Relaxed crystal structures

AlTaO4 (I41md), relaxed in r2SCAN+rVV10:
{"group": "I4_1md", "cell": {"a": 6.451, "c": 5.908}, "sites": [["Al", "4a", 0, 0, 0], ["Ta", "4a", 0, 0, 0.5107], ["O", "8b", 0, 0.2999, 0.0018], ["O", "8b", 0, 0.3058, 0.4877]]}

Al2TaSbO8 (Imm2), relaxed in r2SCAN+rVV10:
{"group": "Imm2", "cell": {"a": 6.436, "b": 6.435, "c": 5.919}, "sites": [["Al", "2a", 0, 0, 0], ["Sb", "2a", 0, 0, 0.5093], ["Al", "2b", 0, 0.5, 0.2551], ["Ta", "2b", 0, 0.5, 0.77], ["O", "4d", 0, 0.3005, 0.0089], ["O", "4d", 0, 0.3075, 0.4971], ["O", "4c", 0.1991, 0, 0.7601], ["O", "4c", 0.1919, 0, 0.2459]]}

AlSiAsO6 (P42nm), relaxed in r2SCAN+rVV10:
{"group": "P4_2nm", "cell": {"a": 4.287, "c": 8.292}, "sites": [["As", "2a", 0, 0, 0], ["Al", "2a", 0, 0, 0.3331], ["Si", "2a", 0, 0, 0.6646], ["O", "4c", 0.3052, 0.3052, 0.0058], ["O", "4c", 0.3114, 0.3114, 0.3291], ["O", "4c", 0.2993, 0.2993, 0.6626]]}

AlGeSbO6 (P42nm), relaxed in r2SCAN+rVV10:
{"group": "P4_2nm", "cell": {"a": 4.475, "c": 8.821}, "sites": [["Sb", "2a", 0, 0, 0], ["Al", "2a", 0, 0, 0.3334], ["Ge", "2a", 0, 0, 0.6658], ["O", "4c", 0.3125, 0.3125, 0.0001], ["O", "4c", 0.302, 0.302, 0.3271], ["O", "4c", 0.3007, 0.3007, 0.6714]]}

Al2GeSb2SiO12 (Cmm2), relaxed in r2SCAN+rVV10:
{"group": "Cmm2", "cell": {"a": 6.275, "b": 6.278, "c": 8.721}, "sites": [["Sb", "2a", 0, 0, 0], ["Al", "2a", 0, 0, 0.3261], ["Ge", "2a", 0, 0, 0.6621], ["Sb", "2b", 0, 0.5, 0.4922], ["Al", "2b", 0, 0.5, 0.8327], ["Si", "2b", 0, 0.5, 0.1612], ["O", "4e", 0, 0.3165, 0.0051], ["O", "4e", 0, 0.3066, 0.3137], ["O", "4e", 0, 0.3007, 0.6671], ["O", "4d", 0.1871, 0, 0.4938], ["O", "4d", 0.1984, 0, 0.8252], ["O", "4d", 0.2082, 0, 0.1678]]}

Al4Ge3Sb4SiO24 (Pmm2), relaxed in r2SCAN+rVV10:
{"group": "Pmm2", "cell": {"a": 6.303, "b": 6.305, "c": 8.77}, "sites": [["Sb", "1a", 0, 0, 0.0028], ["Al", "1a", 0, 0, 0.3324], ["Ge", "1a", 0, 0, 0.6665], ["Sb", "1d", 0.5, 0.5, 0.003], ["Al", "1d", 0.5, 0.5, 0.3329], ["Ge", "1d", 0.5, 0.5, 0.6672], ["Sb", "1b", 0, 0.5, 0.4975], ["Al", "1b", 0, 0.5, 0.8371], ["Si", "1b", 0, 0.5, 0.1661], ["Sb", "1c", 0.5, 0, 0.5004], ["Al", "1c", 0.5, 0, 0.8347], ["Ge", "1c", 0.5, 0, 0.1665], ["O", "2g", 0, 0.3167, 0.0098], ["O", "2g", 0, 0.3077, 0.3189], ["O", "2g", 0, 0.3006, 0.6716], ["O", "2h", 0.5, 0.1877, 0.0011], ["O", "2h", 0.5, 0.1989, 0.3275], ["O", "2h", 0.5, 0.1992, 0.6726], ["O", "2e", 0.187, 0, 0.4993], ["O", "2e", 0.1977, 0, 0.8291], ["O", "2e", 0.2007, 0, 0.173], ["O", "2f", 0.3124, 0.5, 0.5004], ["O", "2f", 0.3013, 0.5, 0.8289], ["O", "2f", 0.2935, 0.5, 0.172]]}

Al4Ge3Sb4SiO24 (Cmm2), relaxed in r2SCAN+rVV10:
{"group": "Cmm2", "cell": {"a": 6.302, "b": 6.303, "c": 17.543}, "sites": [["Si", "2b", 0, 0.5, -0.0003], ["Sb", "2b", 0, 0.5, 0.1639], ["Al", "2b", 0, 0.5, 0.3323], ["Ge", "2b", 0, 0.5, 0.5002], ["Sb", "2b", 0, 0.5, 0.6687], ["Al", "2b", 0, 0.5, 0.8372], ["Al", "2a", 0, 0, 0.0817], ["Ge", "2a", 0, 0, 0.2485], ["Sb", "2a", 0, 0, 0.4166], ["Al", "2a", 0, 0, 0.5845], ["Ge", "2a", 0, 0, 0.7519], ["Sb", "2a", 0, 0, 0.9198], ["O", "4e", 0, 0.307, 0.0754], ["O", "4e", 0, 0.3007, 0.2506], ["O", "4e", 0, 0.3125, 0.4166], ["O", "4e", 0, 0.3017, 0.5815], ["O", "4e", 0, 0.3006, 0.7551], ["O", "4e", 0, 0.3166, 0.9224], ["O", "4d", 0.2078, 0, 0.0031], ["O", "4d", 0.1871, 0, 0.1649], ["O", "4d", 0.1983, 0, 0.3295], ["O", "4d", 0.1995, 0, 0.5029], ["O", "4d", 0.1875, 0, 0.6685], ["O", "4d", 0.1981, 0, 0.833]]}
